Relaxed surfaces of La5Ga2Bi (I4/mcm)

Miller indices refer to the conventional cell with roughly a = 8.6 Å, c = 13.5 Å. A slab's termination, or an adsorbate's site, needn't be the most stable one. Unless it was free, the lattice is the bulk crystal's, which may come from another functional.

A (310) slab (8 Bi, 16 Ga and 40 La atoms, net moment 12.2 μB), relaxed in r2SCAN+rVV10:
64
Lattice="13.5237 0 0 -6.7618 13.5907 0 0 0 24.9225" pbc="T T F"
Ga 0 2.848 7.98
La 4.945 3.027 7.981
La 8.578 3.027 7.981
La 4.884 7.609 8.178
La 8.639 7.609 8.178
La 0 10.815 8.32
La 6.762 10.765 8.378
Bi -3.449 10.868 8.444
Bi 3.449 10.868 8.444
La 1.975 0.544 8.606
La 11.548 0.544 8.606
Ga 6.762 0.628 8.697
La -2.025 5.125 8.905
La 2.025 5.125 8.905
Ga 0 7.598 8.937
Ga 6.762 5.175 9.034
Ga 6.762 8.37 10.573
Ga 6.762 13.042 10.647
La -2.191 8.691 10.716
La 2.191 8.691 10.716
La -2.031 13.067 10.763
La 2.031 13.067 10.763
Bi 3.372 2.717 11.01
Bi 10.152 2.717 11.01
La 0 2.758 10.993
La 6.762 2.678 11.201
Ga 0 6.124 11.164
La 4.842 5.925 11.525
La 8.682 5.925 11.525
La -4.977 10.608 11.707
La 4.977 10.608 11.707
Ga 0 10.81 11.667
La 1.785 0.265 13.215
La 11.739 0.265 13.215
Ga 6.762 0.062 13.256
La -1.92 4.948 13.397
La 1.92 4.948 13.397
La 0 8.194 13.721
Ga 6.762 4.749 13.759
La 6.762 8.115 13.929
Bi -3.39 8.155 13.913
Bi 3.39 8.155 13.913
La 4.571 2.182 14.206
La 8.952 2.182 14.206
La -2.031 11.397 14.16
La 2.031 11.397 14.16
Ga 0 2.503 14.349
Ga 6.762 11.421 14.276
Ga 0 5.697 15.889
Ga 6.762 3.275 15.985
La 4.737 5.748 16.017
La 8.787 5.748 16.017
Ga 0 10.245 16.225
La -4.786 10.329 16.317
La 4.786 10.329 16.317
Bi 3.313 0.005 16.479
Bi 10.21 0.005 16.479
La 0 0.107 16.544
La 6.762 0.058 16.602
La 1.877 3.263 16.744
La 11.646 3.263 16.744
La -1.817 7.845 16.941
La 1.817 7.845 16.941
Ga 6.762 8.024 16.943

A (112) slab (6 Bi, 12 Ga and 30 La atoms, net moment 8.1 μB), relaxed in r2SCAN+rVV10:
48
Lattice="9.092 0 0 0 12.1559 0 0 0 29.2008" pbc="T T F"
La 8.933 0.12 8.015
La 1.673 3.184 8.672
La 5.322 1.14 8.831
La 5.643 4.984 8.856
Ga 7.866 2.826 9.144
La 0.378 8.987 9.926
Bi 2.548 6.188 9.969
Bi 2.414 12.094 10.001
La 4.594 9.112 10.065
Ga 7.061 11.022 10.052
Ga 7.012 7.273 10.257
Ga 6.06 3.015 11.24
La 8.707 4.989 11.425
La 8.674 1.079 11.583
La 2.993 3.07 11.926
La 5.03 6.075 12.325
La 4.939 12.133 12.307
La 7.326 9.122 12.818
Ga 4.299 9.115 13.147
La 1.648 7.322 13.33
La 1.645 10.872 13.374
La 5.696 3.039 14.373
Ga 2.997 1.271 14.6
Ga 2.997 4.813 14.6
Bi 7.543 6.055 14.6
Bi 7.543 12.151 14.6
La 0.298 3.039 14.828
La 4.35 10.872 15.827
La 4.347 7.322 15.871
Ga 1.696 9.115 16.053
La 7.76 9.122 16.383
La 0.965 6.075 16.876
La 1.055 12.133 16.893
La 3.001 3.07 17.274
La 6.413 1.079 17.618
La 6.379 4.989 17.775
Ga 9.026 3.015 17.961
Ga 8.074 7.273 18.943
La 1.401 9.112 19.136
Ga 8.026 11.022 19.149
Bi 3.447 6.188 19.232
Bi 3.581 12.094 19.2
La 5.617 8.987 19.275
Ga 7.22 2.826 20.057
La 0.351 4.984 20.345
La 0.673 1.14 20.37
La 4.322 3.184 20.529
La 6.154 0.12 21.186

A (215) slab (10 Bi, 20 Ga and 50 La atoms, net moment 14.3 μB), relaxed in r2SCAN+rVV10 with the first 28 atoms held:
80
Lattice="15.1799 0 0 -3.012 14.8781 0 0 0 26.4024" pbc="T T F"
La 8.451 4.737 11.225
Bi 1.506 11.183 11.393
La 1.141 14.73 11.39
La -2.043 11.417 11.648
La 10.313 13.912 11.946
La 10.501 1.529 12.244
Bi 6.952 1.764 12.499
La 4.304 13.095 12.503
La 0.006 8.21 12.668
Ga 5.951 10.335 12.729
La 12.002 4.897 12.926
Ga 2.805 6.911 12.917
La 0.578 4.493 13.052
Ga 13.532 2.074 13.188
La 4.335 4.089 13.178
La 1.151 0.776 13.437
Ga 7.374 13.528 13.376
Bi 9.385 7.222 13.605
La 9.021 10.769 13.602
La 5.836 7.456 13.86
La 3.012 9.951 14.158
La 0.188 12.446 14.456
La 12.183 9.134 14.715
Bi 11.819 12.681 14.711
La 7.885 4.249 14.88
Ga 13.83 6.374 14.941
La 4.701 0.936 15.138
Ga 10.684 2.95 15.129
La 9.764 9.302 7.821
La 6.46 6.471 8.056
Bi 6.371 9.824 8.135
Ga 8.287 3.913 8.394
La 2.536 1.176 8.486
La -0.182 12.446 8.465
La 11.236 13.184 8.456
Ga 2.346 14.674 8.685
Ga 12.532 10.352 8.835
La 3.641 11.914 8.825
Ga 9.475 6.436 8.886
La 11.354 3.973 9.03
La 0.061 8.898 9.132
Bi 11.722 0.478 9.206
La 8.263 0.836 9.338
La 5.407 3.052 9.431
La 2.502 5.505 10.017
Bi -0.965 5.721 10.196
La 14.564 2.214 10.335
La 7.355 12.252 10.328
Ga 10.206 10.881 10.455
Ga -1.963 14.277 10.472
La 4.13 8.887 10.646
La 11.66 7.906 10.83
Ga 5.562 6.042 10.934
La 7.927 8.507 10.874
Ga 2.526 2.675 11.131
La 8.475 0.486 15.247
La 12.18 0.118 15.424
Ga 3.212 12.928 15.429
Ga 0.084 9.639 15.612
La 1.789 6.781 15.789
La 6.015 11.628 15.758
Bi 2.095 3.282 15.939
La 13.724 3.51 16.041
La 10.992 5.945 16.648
La 8.126 8.386 16.699
La 0.704 0.133 16.861
Bi 4.567 8.597 16.899
La 5.148 5.192 17.13
Ga 6.494 2.347 17.187
La 9.663 11.962 17.276
Ga 11.039 9.251 17.444
Ga 0.527 13.802 17.425
La 2 10.857 17.546
Ga 8.131 5.494 17.608
La -1.349 7.893 17.617
La -1.734 11.547 17.713
La 9.496 2.695 17.989
Bi 6.996 14.134 17.962
La 3.573 14.313 18.128
La 3.659 1.849 18.417

A (001) slab (4 Bi, 8 Ga and 20 La atoms, net moment 1.1 μB), relaxed in r2SCAN+rVV10:
32
Lattice="8.5955 0 0 0 8.5955 0 0 0 29.1637" pbc="T T F"
Bi 0 0 8.093
La 2.816 1.211 9.334
La 7.385 2.816 9.334
La 1.211 5.78 9.334
La 5.78 7.385 9.334
La 4.298 4.298 10.881
Ga 5.556 1.305 11.197
Ga 1.305 3.04 11.197
Ga 7.29 5.556 11.197
Ga 3.04 7.29 11.197
La 0 0 11.535
La 3.027 1.343 13.17
La 7.252 3.027 13.17
La 1.343 5.569 13.17
La 5.569 7.252 13.17
Bi 4.298 4.298 14.353
Bi 0 0 14.811
La 5.641 1.271 15.993
La 1.271 2.955 15.993
La 7.325 5.641 15.993
La 2.955 7.325 15.993
La 4.298 4.298 17.629
Ga 2.992 1.258 17.967
Ga 7.338 2.992 17.967
Ga 1.258 5.603 17.967
Ga 5.603 7.338 17.967
La 0 0 18.283
La 5.508 1.482 19.83
La 1.482 3.087 19.83
La 7.114 5.508 19.83
La 3.087 7.114 19.83
Bi 4.298 4.298 21.071

A (314) slab (10 Bi, 20 Ga and 50 La atoms, net moment 15.4 μB), relaxed in r2SCAN+rVV10:
80
Lattice="9.092 0 0 -0.9658 25.9383 0 0 0 27.3354" pbc="T T F"
La 0.348 22.864 8.209
La 4.116 7.875 8.665
La 5.478 12.167 8.699
La 1.562 13.922 9.058
Ga 6.741 9.313 9.182
Bi 2.491 10.744 9.455
La 0.094 17.284 9.452
Bi 6.514 23.652 9.527
La 4.948 4.093 9.605
Ga 7.777 14.01 9.663
Ga 0.8 20.352 9.756
La 5.306 15.822 9.873
Ga 1.928 24.507 10.103
La 5.369 0.288 10.223
La 6.865 20.185 10.209
La 3.433 21.953 10.313
La 0.534 0.448 10.513
La 1.702 4.835 10.91
La 7.323 6.867 10.908
La 8.561 11.199 10.995
Ga 3.114 2.153 11.26
Bi 7.608 3.238 11.307
Ga 4.299 6.553 11.362
La 5.039 9.874 11.535
Bi 2.426 16.191 11.491
Ga 6.005 13.126 11.613
Ga 6.957 17.454 11.83
La -0.066 22.756 11.773
La 1.681 8.391 11.993
La 2.971 12.788 12.267
La -0.523 14.827 12.521
La 0.447 19.161 12.598
La 4.169 19.037 12.675
La 5.526 23.604 12.883
Ga 6.899 20.843 13.203
La 2.224 25.474 13.172
La 4.501 3.953 13.332
Ga -0.845 25.373 13.446
Bi 7.568 9.073 13.603
La 0.966 2.546 13.668
La 5.029 15.515 13.668
Bi 2.49 21.957 13.732
Ga 1.81 5.657 13.889
La 6.523 1.139 14.004
Ga 3.159 10.187 14.132
La 7.834 5.556 14.163
La 4.532 7.426 14.452
La 0.519 11.869 14.737
La 5.889 11.993 14.66
La 1.488 16.203 14.814
La 7.087 18.242 15.069
La -0.715 22.639 15.342
Ga 3.101 13.576 15.506
La 1.032 8.274 15.563
Ga 4.053 17.904 15.722
Bi 7.632 14.839 15.845
La 5.019 21.156 15.801
Bi 3.415 1.854 16.028
Ga 5.759 24.477 15.974
Ga 7.909 2.938 16.075
La 1.497 19.831 16.341
La 0.229 0.256 16.426
La 2.735 24.163 16.427
La 1.398 4.644 16.822
La 6.625 9.077 17.022
La 5.654 4.804 17.112
La 3.193 10.845 17.126
Ga 8.13 6.523 17.232
La 4.751 15.208 17.462
Ga 0.165 10.677 17.58
La 6.075 0.999 17.731
Ga 2.281 17.02 17.673
Bi 3.543 7.378 17.809
La 0.871 13.745 17.883
Bi 7.567 20.286 17.88
Ga 3.316 21.717 18.153
La -0.596 17.108 18.277
La 4.579 18.863 18.636
La 5.942 23.155 18.67
La 0.617 8.166 19.126

A (112) slab (6 Bi, 12 Ga and 30 La atoms, net moment 5.7 μB), relaxed in r2SCAN+rVV10 with the first 16 atoms held:
48
Lattice="9.092 0 0 0 12.1559 0 0 0 28.7808" pbc="T T F"
La 0.966 0 12.34
La 0.966 6.078 12.34
La 3.174 3.039 12.76
La 6.596 1.164 13.315
Ga 0.123 3.039 13.278
La 6.596 4.914 13.315
La 1.618 9.117 14.492
Bi 3.48 0 14.6
Bi 3.48 6.078 14.6
Ga 8.026 7.339 14.6
Ga 8.026 10.895 14.6
La 5.342 9.117 14.709
La 0.365 1.164 15.886
Ga 6.838 3.039 15.923
La 0.365 4.914 15.886
La 3.786 3.039 16.44
La 4.967 6.119 7.948
La 4.967 12.114 7.948
Ga 4.223 9.117 8.556
La 7.248 9.117 8.885
La 1.55 7.36 8.961
La 1.55 10.874 8.961
Bi 7.524 0.154 10.008
La 0.57 3.039 10.047
Bi 7.524 5.923 10.008
Ga 3.007 1.115 10.053
La 5.446 3.039 10.135
Ga 3.007 4.963 10.053
La 4.488 7.328 11.365
La 4.488 10.906 11.365
Ga 1.828 9.117 11.48
La 7.871 9.117 12.005
La 6.033 0.006 16.863
La 6.033 6.072 16.863
La 8.083 9.117 17.304
La 2.41 7.014 17.838
La 2.41 11.219 17.838
Ga 4.987 9.117 17.933
Ga 4.131 1.435 19.039
La 6.802 3.039 19.023
Ga 4.131 4.643 19.039
Bi 8.555 0.014 19.256
Bi 8.555 6.064 19.256
La 1.6 3.039 19.475
Ga 3.238 9.117 19.947
La 5.475 7.119 20.346
La 5.475 11.115 20.346
La 0.423 9.117 20.616

A (213) slab (8 Bi, 16 Ga and 40 La atoms, net moment 9.7 μB), relaxed in r2SCAN+rVV10 with the first 31 atoms held:
64
Lattice="9.092 0 0 4.0631 18.7858 0 0 0 28.9336" pbc="T T F"
La 4.428 5.088 12.339
Bi 7.543 10.167 12.273
Ga 2.997 11.391 12.577
La 3.174 0.673 12.681
Ga 1.809 6.899 12.825
La 10.659 17.506 12.768
La 5.681 13.143 12.899
La 0.966 3.724 13.004
La 9.405 13.091 13.11
Ga 0.123 0.549 13.183
La 4.428 8.728 13.241
La 7.849 6.775 13.328
Ga 12.089 14.842 13.432
La 6.596 2.36 13.67
Bi 7.543 16.067 13.736
La 10.058 9.623 14.467
Bi 3.48 3.18 15.198
La 4.428 16.887 15.264
Ga 8.026 4.404 15.502
La 3.174 12.472 15.606
La 6.596 10.519 15.693
La 1.618 6.156 15.824
Ga 10.901 18.698 15.75
La 10.058 15.523 15.929
La 5.342 6.104 16.035
Ga 9.215 12.347 16.108
La 9.457 1.741 16.166
La 7.849 18.574 16.253
Ga 8.026 7.855 16.357
La 6.596 14.158 16.595
Bi 3.48 9.08 16.661
La 5.287 16.304 8.105
La 4.922 4.875 8.759
Bi 11.488 17.235 9.399
La 5.311 1.157 9.829
Ga 6.875 18.197 9.759
Ga 5.82 13.99 9.924
La 1.51 5.781 10.024
La 5.139 10.82 10.032
La 0.402 1.298 10.117
Ga 4.151 7.578 10.098
La 7.177 7.456 10.348
La 8.441 15.72 10.329
Ga 2.968 3.137 10.468
La 11.926 13.833 10.482
Bi 7.461 4.078 10.689
La 10.654 9.386 10.779
La 4.978 16.63 11.643
La 6.037 2.604 17.29
La 9.643 9.717 18.199
Bi 3.547 15.097 18.2
Ga 8.136 16.222 18.286
La 8.213 5.374 18.445
La 2.589 3.451 18.632
Ga 7.104 11.417 18.584
La 4.18 11.843 18.769
La 10.703 17.917 18.779
La 5.909 8.393 18.869
Ga 5.223 5.194 19.015
La 9.415 13.505 18.973
Ga 4.125 0.942 19.173
La 5.721 17.867 19.157
Bi 8.658 1.931 19.524
La 5.747 2.852 20.814

A (312) slab (10 Bi, 20 Ga and 50 La atoms, net moment 11.9 μB), relaxed in r2SCAN+rVV10 with the first 26 atoms held:
80
Lattice="9.092 0 0 1.9316 21.7874 0 0 0 28.25" pbc="T T F"
La 10.422 20.69 12.025
Ga 10.18 17.479 12.126
La 4.428 3.952 12.615
La 1.618 7.593 12.803
Bi 7.543 2.236 12.864
La 5.342 7.773 12.925
Bi 8.509 13.13 12.864
La 2.533 11.413 13.113
Ga 7.804 19.674 13.602
La 7.562 16.463 13.703
Ga 2.997 1.532 13.911
La 4.752 20.103 13.891
La 0.966 4.112 14.125
La 1.932 15.005 14.125
Ga 8.026 6.691 14.339
La 8.203 9.907 14.359
La 5.394 13.547 14.547
Ga 5.152 10.337 14.648
La 10.422 18.597 15.137
La 5.681 0.45 15.325
La 0.314 0.63 15.447
Bi 3.48 5.987 15.386
Bi 4.446 16.881 15.386
La 6.596 4.271 15.635
Ga 2.775 12.531 16.124
La 2.533 9.321 16.225
Bi 7.625 5.62 7.969
La 4.279 0.097 8.169
La 1.571 3.964 8.331
La 6.632 8.931 8.751
La 3.933 12.609 8.827
Ga 7.046 12.101 8.856
La 1.071 7.444 9.028
La 2.022 18.351 9.136
La 7.131 2.429 9.268
Ga 8.925 21.007 9.323
La 4.551 5.837 9.469
Ga 3.69 15.646 9.495
Ga 4.101 2.676 9.636
Bi 3.544 9.348 10.221
La 9.533 11.068 10.262
La 6.598 14.784 10.307
La 10.025 14.802 10.388
Bi 4.448 20.239 10.385
La 7.545 18.589 10.613
La 1.451 1.682 11.149
Ga 1.854 5.062 11.118
La 7.879 5.427 11.382
Ga 8.087 8.648 11.368
La 5.06 0.384 11.648
La 5.994 11.266 11.591
Ga 3.875 13.89 11.663
La 4.142 17.257 12.05
La 8.813 12.753 16.2
La 5.963 7.839 16.602
Ga 9.08 16.12 16.587
La 6.961 18.744 16.659
La 3.144 2.796 16.868
Ga 4.869 21.362 16.882
Ga 9.169 3.161 17.132
La 9.572 6.541 17.101
La 5.411 11.421 17.637
Bi 8.507 9.771 17.865
La 2.93 15.209 17.862
La 6.358 15.226 17.944
La 3.422 18.942 17.988
Bi 9.411 20.663 18.029
Ga 6.923 5.547 18.614
La 6.472 2.386 18.781
Ga 9.265 14.364 18.755
Ga 4.03 9.003 18.927
La 3.893 5.794 18.982
La 1.842 11.659 19.114
La 0.861 0.779 19.222
La 9.022 17.401 19.423
Ga 5.909 17.909 19.394
La 6.323 21.08 19.499
La 9.453 4.259 19.919
La 6.745 8.126 20.081
Bi 3.398 2.603 20.281

A (100) slab (6 Bi, 12 Ga and 30 La atoms, net moment 2.6 μB), relaxed in r2SCAN+rVV10:
48
Lattice="8.5955 0 0 0 13.5237 0 0 0 26.887" pbc="T T F"
La 2.785 1.966 7.984
La 5.811 4.795 7.984
La 5.811 8.728 7.984
La 2.785 11.557 7.984
Ga 5.059 0 8.353
Ga 3.537 6.762 8.353
La 8.144 0 8.909
La 0.451 6.762 8.909
Bi 0 3.381 9.209
Bi 0 10.143 9.209
Ga 3.067 0 10.312
Ga 5.529 6.762 10.312
La 5.643 2.081 10.628
La 2.952 4.681 10.628
La 2.952 8.843 10.628
La 5.643 11.443 10.628
Ga 7.324 0 12.124
La 1.295 1.877 12.085
La 7.3 4.885 12.085
Ga 1.272 6.762 12.124
La 7.3 8.639 12.085
La 1.295 11.647 12.085
La 4.298 0 13.444
Bi 4.298 3.381 13.444
La 4.298 6.762 13.444
Bi 4.298 10.143 13.444
Ga 1.272 0 14.763
La 7.3 1.877 14.802
La 1.295 4.885 14.802
Ga 7.324 6.762 14.763
La 1.295 8.639 14.802
La 7.3 11.647 14.802
La 2.952 2.081 16.259
La 5.643 4.681 16.259
La 5.643 8.843 16.259
La 2.952 11.443 16.259
Ga 5.529 0 16.575
Ga 3.067 6.762 16.575
Bi 0 3.381 17.678
Bi 0 10.143 17.678
La 0.451 0 17.978
La 8.144 6.762 17.978
Ga 3.537 0 18.534
Ga 5.059 6.762 18.534
La 5.811 1.966 18.903
La 2.785 4.795 18.903
La 2.785 8.728 18.903
La 5.811 11.557 18.903

A (102) slab (8 Bi, 16 Ga and 40 La atoms, net moment 21.8 μB), relaxed in r2SCAN+rVV10 with the first 32 atoms held:
64
Lattice="8.5955 0 0 0 21.8729 0 0 0 25.1662" pbc="T T F"
Ga 5.555 0.988 10.477
Ga 3.041 11.924 10.477
La 2.972 8.705 10.562
La 5.624 19.642 10.562
La 7.27 3.525 10.929
La 1.326 14.462 10.929
La 0 0 11.254
Bi 4.298 5.468 11.254
La 0 10.936 11.254
Bi 4.298 16.405 11.254
La 7.27 7.411 11.58
La 1.326 18.348 11.58
La 2.972 2.231 11.946
La 5.624 13.168 11.946
Ga 5.555 9.948 12.032
Ga 3.041 20.885 12.032
Ga 1.257 8.547 13.134
Ga 7.338 19.483 13.134
La 1.326 5.327 13.22
La 7.27 16.264 13.22
La 5.624 0.147 13.586
La 2.972 11.084 13.586
Bi 0 2.09 13.912
La 4.298 7.559 13.912
Bi 0 13.027 13.912
La 4.298 18.495 13.912
La 5.624 4.034 14.238
La 2.972 14.97 14.238
La 7.27 9.79 14.604
La 1.326 20.726 14.604
Ga 7.338 6.571 14.689
Ga 1.257 17.507 14.689
La 7.334 0.867 7.938
La 1.261 11.803 7.938
Ga 7.443 3.95 7.983
Ga 1.152 14.886 7.983
La 5.932 6.531 8.366
La 2.664 17.468 8.366
La 4.342 3.214 8.465
La 4.254 14.151 8.465
Bi 8.565 8.708 8.641
Bi 0.031 19.645 8.641
La 5.715 10.721 9.018
La 2.88 21.657 9.018
La 1.293 5.546 9.133
La 7.303 16.482 9.133
Ga 1.16 2.388 9.281
Ga 7.436 13.325 9.281
Ga 3.138 5.17 15.885
Ga 5.457 16.107 15.885
La 3.005 2.013 16.033
La 5.59 12.949 16.033
La 1.417 7.774 16.148
La 7.178 18.711 16.148
Bi 4.267 9.787 16.525
Bi 4.329 20.723 16.525
La 8.551 4.344 16.701
La 0.044 15.281 16.701
La 6.962 1.027 16.8
La 1.634 11.964 16.8
Ga 5.45 3.609 17.183
La 5.559 6.692 17.228
Ga 3.146 14.545 17.183
La 3.036 17.628 17.228

A (213) slab (8 Bi, 16 Ga and 40 La atoms, net moment 8.4 μB), relaxed in r2SCAN+rVV10 with the first 29 atoms held:
64
Lattice="9.092 0 0 4.0631 18.7858 0 0 0 26.6086" pbc="T T F"
La 8.491 0.277 11.542
Bi 2.514 5.356 11.476
Ga 7.06 6.58 11.78
La 11.301 14.647 11.884
Ga 5.872 2.088 12.028
La 5.63 12.694 11.971
La 9.744 8.331 12.102
La 9.092 17.698 12.207
La 4.377 8.279 12.313
La 8.491 3.916 12.444
Ga 8.249 14.523 12.387
La 2.82 1.963 12.531
Ga 7.06 10.031 12.635
Bi 2.514 11.255 12.939
La 5.63 16.334 12.873
La 5.029 4.812 13.67
Bi 11.606 17.154 14.401
La 8.491 12.075 14.467
Ga 7.06 18.378 14.705
La 7.238 7.66 14.809
La 1.567 5.707 14.896
La 5.681 1.344 15.027
Ga 5.872 13.886 14.953
La 5.029 10.711 15.132
La 0.314 1.292 15.238
Ga 4.186 7.536 15.312
La 8.491 15.715 15.369
La 11.912 13.762 15.456
Ga 2.997 3.044 15.56
La 9.061 0.099 8.021
Bi 6.382 12.442 8.64
La 3.443 7.158 8.835
La 4.616 15.212 9.042
La 8.983 5.854 9.086
Ga 11.137 13.658 9.093
La 5.67 0.894 9.222
Ga 10.167 8.891 9.237
La 2.239 2.887 9.302
Ga 8.274 2.705 9.351
La 8.472 15.219 9.352
La 3.43 10.975 9.531
Ga 11.174 16.987 9.649
La 6.946 9.088 9.674
Bi 6.589 18.174 9.886
La 5.662 4.494 10.005
La 9.056 11.784 10.417
Bi 7.703 4.291 15.887
La 10.602 9.45 15.94
La 5.073 16.57 17.025
La 4.616 4.997 17.34
Bi 7.561 10.158 17.415
La 3.21 0.51 17.636
Ga 3.145 11.645 17.637
Ga 2.099 6.756 17.749
La 10.831 17.19 17.807
La 5.954 13.173 17.94
Ga 9.055 0.643 18.111
La 8.232 6.833 18.121
La 4.392 8.792 18.186
La 1.211 3.708 18.291
Ga 3.131 14.428 18.313
La 9.566 12.939 18.362
La 6.748 2.477 18.516
Bi 7.869 15.946 18.688

A (114) slab (8 Bi, 16 Ga and 40 La atoms, net moment 12.9 μB), relaxed in r2SCAN+rVV10 with the first 27 atoms held:
64
Lattice="12.1559 0 0 6.078 13.91 0 0 0 27.8654" pbc="T T F"
La 7.242 2.983 11.686
La 10.992 2.983 11.686
La 6.078 6.574 11.89
La 12.156 6.574 11.89
Bi 6.078 13.529 11.89
Bi 12.156 13.529 11.89
La 4.914 10.165 12.093
La 13.32 10.165 12.093
Ga 9.117 5.472 12.503
La 3.039 1.345 12.597
La 9.117 8.526 13.005
Ga 4.817 3.918 13.367
Ga 13.417 3.918 13.367
La 15.195 13.22 13.729
La 3.039 6.492 14.136
Ga 9.117 2.365 14.231
La 7.242 11.582 14.641
La 10.992 11.582 14.641
La 6.078 1.263 14.844
La 12.156 1.263 14.844
Bi 6.078 8.218 14.844
Bi 12.156 8.218 14.844
La 7.242 4.853 15.048
La 10.992 4.853 15.048
Ga 3.039 0.16 15.457
La 15.195 9.943 15.552
La 3.039 3.215 15.959
La 9.117 10.057 8.085
Ga 9.117 13.123 8.626
La 5.056 8.106 8.728
La 13.178 8.106 8.728
La 5.991 11.806 8.801
La 12.243 11.806 8.801
Bi 6.074 4.835 8.998
Bi 12.16 4.835 8.998
La 1.105 1.514 9.233
La 4.973 1.514 9.233
Ga 15.195 10.502 9.507
La 9.117 6.358 9.604
La 15.195 13.639 10.192
Ga 7.325 9.203 10.393
Ga 10.909 9.203 10.393
La 3.039 4.643 10.662
Ga 15.195 7.738 11.141
La 9.117 11.799 11.276
La 9.117 8.191 16.215
Ga 13.367 12.51 16.359
Ga 17.023 12.51 16.359
La 9.117 1.278 17.062
Ga 9.117 11.234 17.172
La 5.083 6.291 17.612
La 13.151 6.291 17.612
Bi 6.122 2.974 17.789
Bi 12.112 2.974 17.789
La 7.148 13.606 18.006
La 11.086 13.606 18.006
La 6.051 9.89 18.091
La 12.183 9.89 18.091
Ga 15.195 8.599 18.193
La 9.117 4.506 18.574
Ga 7.749 7.192 18.71
Ga 10.485 7.192 18.71
La 15.195 11.695 18.654
La 9.117 9.716 19.719
